Relaxed structures from a DFT study of the aqueous cleavage of the Si-O bond of SiF3-OAs(OH)2 (a cluster model of arsenic-doped oxide) by water (helped by H3PO4); 3 further explicit waters

They can include metastable forms and fragments. Learned potentials proposed many of the starting structures.

The reactants' complex (1 As, 3 F, 13 H, 11 O, 1 P and 1 Si atoms, singlet), relaxed in B3LYP-D4 in a continuum of water:
30
pbc="F F F"
O -0.24 -2.651 1.465
As -1.858 -2.725 0.581
O -2.497 -1.237 1.26
O -1.21 -1.952 -0.989
Si 0.006 -1.803 -1.976
F -0.354 -2.344 -3.429
F 1.311 -2.596 -1.535
F 0.447 -0.292 -2.205
O -0.314 -1.346 3.96
O 1.362 1.991 0.805
P 0.556 0.844 1.357
O 0.745 0.851 2.935
O -0.917 0.827 1.013
O 1.242 -0.504 0.845
O 1.947 2.033 -3.292
O -1.737 2.018 -1.242
O 0.601 3.081 -1.325
H 0.203 -3.517 1.435
H -1.864 -0.452 1.192
H -0.36 -1.894 3.145
H 0.748 -1.329 1.103
H -1.237 -1.222 4.23
H 0.321 0.056 3.387
H -1.51 1.504 -0.42
H 2.905 2.18 -3.23
H 1.833 1.073 -3.193
H -0.353 2.709 -1.41
H -1.88 1.354 -1.934
H 0.959 2.648 -0.439
H 1.145 2.697 -2.091

The products' complex (1 As, 3 F, 13 H, 11 O, 1 P and 1 Si atoms, singlet), relaxed in B3LYP-D4 in a continuum of water:
30
pbc="F F F"
O -1.897 -0.434 -3.299
As -0.424 0.425 -2.94
O -1.138 1.424 -1.365
O 0.388 -0.846 -1.926
Si 2.434 1.683 -0.36
F 2.001 2.173 -1.916
F 3.6 2.827 -0.322
F 2.909 1.215 1.231
O 1.82 -0.352 3.143
O -2.27 -0.059 0.497
P -1.228 -0.767 1.303
O -0.267 -1.647 0.449
O -0.422 0.267 2.146
O -1.808 -1.862 2.287
O 0.883 2.06 0.159
O -3.228 -1.738 -1.448
O 2.758 0.149 -0.951
H -2.356 -0.959 -2.566
H -1.664 0.845 -0.722
H 2.371 0.127 2.487
H 2.047 -1.29 3.041
H 1.315 -0.56 -1.705
H -0.076 -1.319 -0.495
H 0.456 -0.057 2.593
H 0.624 1.726 1.037
H -0.363 1.774 -0.801
H -3.05 -1.151 -0.677
H -4.177 -1.653 -1.628
H -2.323 -1.517 3.038
H 3.084 -0.481 -0.29

An intermediate (1 As, 3 F, 13 H, 11 O, 1 P and 1 Si atoms, singlet), relaxed in B3LYP-D4 in a continuum of water:
30
pbc="F F F"
O 1.986 -0.239 0.331
As 2.227 1.576 0.376
O 2.847 1.672 -1.305
O 0.511 2.034 -0.054
Si -0.769 2.18 1.01
F -1.765 2.736 -0.245
F -0.978 3.603 1.796
F 0.181 1.623 2.31
O -1.138 -1.482 1.899
O -0.995 -2.623 -0.367
P -0.542 -1.866 -1.573
O -1.407 -0.58 -1.752
O 0.966 -1.491 -1.617
O -0.638 -2.738 -2.895
O -1.835 0.91 1.316
O -0.187 1.477 -2.614
O 1.341 -1.386 2.751
H 1.801 -0.617 1.227
H 2.271 1.221 -1.949
H -1.087 -1.961 0.986
H -1.519 -3.109 -3.078
H -0.202 -1.463 2.277
H -0.948 0.24 -2.18
H 1.348 -0.971 -0.812
H -1.413 -0.512 1.706
H -2.592 0.873 0.711
H 0.061 1.834 -1.724
H -0.759 2.147 -3.02
H 1.752 -2.245 2.943
H 1.483 -0.844 3.545

An intermediate (1 As, 3 F, 13 H, 11 O, 1 P and 1 Si atoms, singlet), relaxed in B3LYP-D4 in a continuum of water:
30
pbc="F F F"
O -0.022 -2.84 1.396
As -0.932 -2.526 -0.181
O -2.054 -1.352 0.581
O 0.229 -1.258 -0.777
Si 1.681 -1.467 -1.516
F 1.822 -1.224 -3.118
F 1.494 -3.121 -1.752
F 3.009 -1.722 -0.61
O 0.475 2.032 -2.456
O 1.931 1.029 1.154
P 0.92 0.6 2.154
O 1.132 1.491 3.446
O -0.565 0.759 1.677
O 1.028 -0.863 2.678
O 2.046 0.327 -1.327
O -1.244 2.201 -0.316
O -3.099 0.499 -1.2
H 0.561 -3.616 1.311
H -1.567 -0.66 1.087
H -0.18 2.17 -1.727
H 0.629 -1.622 2.124
H -0.037 1.67 -3.195
H 0.535 1.301 4.192
H -0.773 1.413 0.907
H 2.025 0.626 -0.361
H 1.435 0.968 -1.831
H -2.018 1.664 -0.655
H -1.596 3.077 -0.09
H -4.025 0.688 -0.984
H -2.839 -0.245 -0.609

An intermediate (1 As, 3 F, 13 H, 11 O, 1 P and 1 Si atoms, singlet), relaxed in B3LYP-D4 in a continuum of water:
30
pbc="F F F"
O 2.25 1.188 1.552
As 2.874 0.757 -0.055
O 2.529 -1.005 0.073
O 1.259 1.153 -1.039
Si 0.384 2.725 -1.243
F -0.368 4.207 -1.436
F 1.724 3.45 -0.665
F 0.287 2.421 -2.838
O -4.019 -0.977 2.884
O -0.455 0.375 1.627
P -0.773 -1.153 1.36
O -1.542 -1.682 2.613
O 0.587 -1.913 1.505
O -1.481 -1.35 0.064
O -0.809 2.144 -0.238
O 2.346 -2.21 -2.28
O -0.013 -0.831 -2.106
H 1.351 0.824 1.722
H 2.576 -1.486 -0.81
H -4.508 -1.081 2.051
H -4.104 -0.035 3.105
H -0.632 -1.079 -1.366
H -2.514 -1.392 2.697
H 1.347 -1.553 0.93
H -0.653 1.019 0.872
H -1.556 2.743 -0.076
H 1.425 -1.871 -2.367
H 2.263 -3.174 -2.218
H -0.569 -0.559 -2.852
H 0.797 0.346 -1.465
